Relaxed structures from a DFT study of H2S adsorbed on Si(111), with one CH3 on each top Si atom

They can include metastable forms and reference structures, such as a clean host or a free molecule. Learned potentials proposed many of the starting structures, and made any amorphous part.

A slab (C9H38SSi54), relaxed in r2SCAN+rVV10 with the first 27 atoms held:
102
Lattice="11.531 0 0 -5.7655 9.9862 0 0 0 28" pbc="T T F"
H 1.919 1.111 5
H 5.762 1.111 5
H 9.606 1.111 5
H -0.003 4.44 5
H 3.841 4.44 5
H 7.684 4.44 5
H -1.925 7.769 5
H 1.919 7.769 5
H 5.762 7.769 5
Si 1.922 1.11 6.495
Si 5.766 1.11 6.495
Si 9.609 1.11 6.495
Si 0 4.438 6.495
Si 3.844 4.438 6.495
Si 7.687 4.438 6.495
Si -1.922 7.767 6.495
Si 1.922 7.767 6.495
Si 5.766 7.767 6.495
Si 0 0 7.28
Si 3.844 0 7.28
Si 7.687 0 7.28
Si -1.922 3.329 7.28
Si 1.922 3.329 7.28
Si 5.766 3.329 7.28
Si -3.844 6.657 7.28
Si 0 6.657 7.28
Si 3.844 6.657 7.28
Si 0 0 9.629
Si 3.843 0 9.628
Si 7.687 0 9.629
Si -1.922 3.329 9.629
Si 1.921 3.329 9.628
Si 5.765 3.329 9.629
Si -3.843 6.658 9.628
Si -0.001 6.657 9.628
Si 3.843 6.658 9.629
Si 0 2.219 10.415
Si 3.843 2.219 10.412
Si 7.687 2.219 10.415
Si -1.922 5.547 10.415
Si 1.922 5.548 10.413
Si 5.767 5.549 10.413
Si -3.844 8.877 10.414
Si 0 8.876 10.413
Si 3.844 8.877 10.414
Si 0 2.219 12.765
Si 3.842 2.22 12.761
Si 7.689 2.22 12.765
Si -1.922 5.546 12.766
Si 1.919 5.549 12.762
Si 5.767 5.549 12.762
Si -3.844 8.876 12.764
Si -0.001 8.874 12.763
Si 3.844 8.876 12.764
Si 5.766 1.109 13.547
Si 3.843 4.441 13.546
Si 1.923 1.109 13.556
Si 9.61 1.108 13.556
Si 0.001 4.437 13.558
Si 7.687 4.438 13.558
Si -1.922 7.765 13.555
Si 1.922 7.766 13.555
Si 5.766 7.767 13.555
C 1.925 1.108 15.462
C 5.748 1.108 15.456
C 9.611 1.109 15.462
C 0.008 4.438 15.464
C 3.854 4.436 15.45
C 7.691 4.438 15.464
C -1.921 7.764 15.461
C 1.921 7.768 15.461
C 5.767 7.767 15.461
H 4.727 0.976 15.818
H 4.494 3.634 15.822
H 4.236 5.377 15.848
H 2.526 0.285 15.853
H 6.357 0.296 15.857
H 10.214 0.288 15.853
H 0.912 0.996 15.854
H 8.598 0.998 15.853
H 2.333 2.039 15.858
H 6.136 2.049 15.852
H 10.021 2.042 15.852
H 0.618 3.622 15.855
H 8.292 3.614 15.853
H -1.003 4.321 15.858
H 2.851 4.281 15.852
H 6.679 4.332 15.86
H 0.414 5.374 15.851
H 8.106 5.369 15.854
H -1.316 6.944 15.851
H 2.526 6.949 15.854
H 6.371 6.947 15.852
H -2.934 7.65 15.852
H 0.908 7.654 15.851
H 4.754 7.654 15.852
H -1.513 8.697 15.853
H 2.328 8.703 15.851
H 6.175 8.701 15.851
H 4.439 2.086 17.869
S 3.861 2.967 18.7
H 3.935 2.114 19.733

A slab (C9H38SSi54), relaxed in r2SCAN+rVV10 with the first 27 atoms held:
102
Lattice="11.531 0 0 -5.7655 9.9862 0 0 0 28" pbc="T T F"
H 1.919 1.111 5
H 5.762 1.111 5
H 9.606 1.111 5
H -0.003 4.44 5
H 3.841 4.44 5
H 7.684 4.44 5
H -1.925 7.769 5
H 1.919 7.769 5
H 5.762 7.769 5
Si 1.922 1.11 6.495
Si 5.766 1.11 6.495
Si 9.609 1.11 6.495
Si 0 4.438 6.495
Si 3.844 4.438 6.495
Si 7.687 4.438 6.495
Si -1.922 7.767 6.495
Si 1.922 7.767 6.495
Si 5.766 7.767 6.495
Si 0 0 7.28
Si 3.844 0 7.28
Si 7.687 0 7.28
Si -1.922 3.329 7.28
Si 1.922 3.329 7.28
Si 5.766 3.329 7.28
Si -3.844 6.657 7.28
Si 0 6.657 7.28
Si 3.844 6.657 7.28
Si -0.001 0.001 9.629
Si 3.844 0 9.629
Si 7.686 0 9.629
Si -1.922 3.329 9.629
Si 1.921 3.329 9.629
Si 5.765 3.329 9.629
Si -3.844 6.659 9.629
Si -0.001 6.658 9.629
Si 3.843 6.658 9.629
Si 0 2.219 10.415
Si 3.844 2.219 10.414
Si 7.687 2.219 10.414
Si -1.922 5.548 10.414
Si 1.921 5.548 10.414
Si 5.766 5.549 10.412
Si -3.844 8.877 10.415
Si 0 8.877 10.416
Si 3.843 8.877 10.415
Si -0.001 2.218 12.765
Si 3.843 2.216 12.764
Si 7.686 2.216 12.764
Si -1.92 5.548 12.765
Si 1.921 5.548 12.764
Si 5.765 5.548 12.762
Si -3.845 8.876 12.765
Si 0 8.876 12.767
Si 3.842 8.876 12.765
Si 3.843 4.436 13.549
Si 7.689 4.437 13.549
Si 1.921 1.109 13.557
Si 5.765 1.109 13.559
Si 9.609 1.109 13.557
Si 0.002 4.437 13.557
Si -1.922 7.767 13.556
Si 1.922 7.766 13.559
Si 5.764 7.767 13.553
C 1.923 1.111 15.463
C 5.762 1.11 15.465
C 9.609 1.112 15.463
C 0.004 4.441 15.463
C 7.676 4.434 15.456
C 3.848 4.452 15.454
C -1.922 7.766 15.463
C 1.925 7.771 15.465
C 5.771 7.77 15.459
H 6.658 4.285 15.823
H 4.239 5.401 15.825
H 6.397 6.962 15.843
H 6.166 8.711 15.846
H 2.526 0.29 15.854
H 6.369 0.292 15.857
H 10.208 0.289 15.856
H 0.911 1.001 15.855
H 4.749 0.994 15.854
H 8.595 1.006 15.854
H 2.335 2.044 15.852
H 6.166 2.044 15.859
H 10.023 2.045 15.851
H 0.609 3.622 15.855
H 4.468 3.647 15.854
H 8.297 3.631 15.856
H -1.009 4.329 15.855
H 2.84 4.329 15.855
H 0.413 5.375 15.851
H 8.049 5.381 15.852
H -1.32 6.943 15.853
H 2.534 6.957 15.862
H 4.766 7.635 15.863
H -2.935 7.657 15.854
H 0.913 7.655 15.857
H -1.51 8.698 15.854
H 2.329 8.709 15.851
H 6.098 5.212 17.894
S 5.039 5.184 18.718
H 5.794 5.513 19.778

A slab (C9H38SSi54), relaxed in r2SCAN+rVV10 with the first 27 atoms held:
102
Lattice="11.531 0 0 -5.7655 9.9862 0 0 0 28" pbc="T T F"
H 1.919 1.111 5
H 5.762 1.111 5
H 9.606 1.111 5
H -0.003 4.44 5
H 3.841 4.44 5
H 7.684 4.44 5
H -1.925 7.769 5
H 1.919 7.769 5
H 5.762 7.769 5
Si 1.922 1.11 6.495
Si 5.766 1.11 6.495
Si 9.609 1.11 6.495
Si 0 4.438 6.495
Si 3.844 4.438 6.495
Si 7.687 4.438 6.495
Si -1.922 7.767 6.495
Si 1.922 7.767 6.495
Si 5.766 7.767 6.495
Si 0 0 7.28
Si 3.844 0 7.28
Si 7.687 0 7.28
Si -1.922 3.329 7.28
Si 1.922 3.329 7.28
Si 5.766 3.329 7.28
Si -3.844 6.657 7.28
Si 0 6.657 7.28
Si 3.844 6.657 7.28
Si 0 0.001 9.629
Si 3.844 0 9.629
Si 7.686 0.001 9.629
Si -1.922 3.329 9.629
Si 1.922 3.329 9.629
Si 5.764 3.329 9.629
Si -3.844 6.658 9.629
Si 0 6.658 9.629
Si 3.843 6.657 9.628
Si 0.001 2.22 10.413
Si 3.843 2.219 10.416
Si 7.687 2.22 10.413
Si -1.922 5.548 10.415
Si 1.922 5.548 10.416
Si 5.765 5.548 10.414
Si -3.844 8.877 10.414
Si 0 8.876 10.416
Si 3.843 8.877 10.412
Si 0.002 2.221 12.763
Si 3.843 2.218 12.767
Si 7.684 2.22 12.763
Si -1.922 5.548 12.765
Si 1.921 5.548 12.766
Si 5.764 5.545 12.764
Si -3.842 8.877 12.764
Si 0.001 8.876 12.767
Si 3.842 8.876 12.761
Si 9.609 1.112 13.544
Si 5.766 7.766 13.547
Si 1.921 1.109 13.558
Si 5.765 1.108 13.558
Si 0 4.438 13.557
Si 3.843 4.437 13.558
Si 7.687 4.439 13.556
Si -1.921 7.766 13.557
Si 1.923 7.766 13.56
C 1.923 1.107 15.464
C 5.771 1.109 15.464
C 9.615 1.104 15.451
C 0 4.437 15.463
C 3.845 4.438 15.464
C 7.687 4.44 15.462
C -1.922 7.767 15.463
C 1.926 7.765 15.465
C 5.755 7.768 15.455
H 10.239 0.289 15.822
H 8.605 0.965 15.843
H 10.01 2.04 15.849
H 4.735 7.65 15.826
H 6.157 8.707 15.843
H 2.528 0.287 15.854
H 6.377 0.289 15.854
H 0.911 0.994 15.859
H 4.76 0.996 15.859
H 2.331 2.04 15.856
H 6.18 2.043 15.853
H 0.605 3.617 15.854
H 4.452 3.619 15.854
H 8.293 3.621 15.853
H -1.013 4.323 15.854
H 2.833 4.321 15.855
H 6.674 4.324 15.852
H 0.408 5.37 15.855
H 4.249 5.372 15.855
H 8.093 5.375 15.852
H -1.316 6.949 15.855
H 2.524 6.941 15.858
H 6.359 6.951 15.855
H -2.934 7.653 15.854
H 0.913 7.657 15.858
H -1.515 8.702 15.854
H 2.339 8.694 15.862
H 4.863 8.576 17.988
H 9.622 0.226 18.139
S 4.199 9.212 18.966
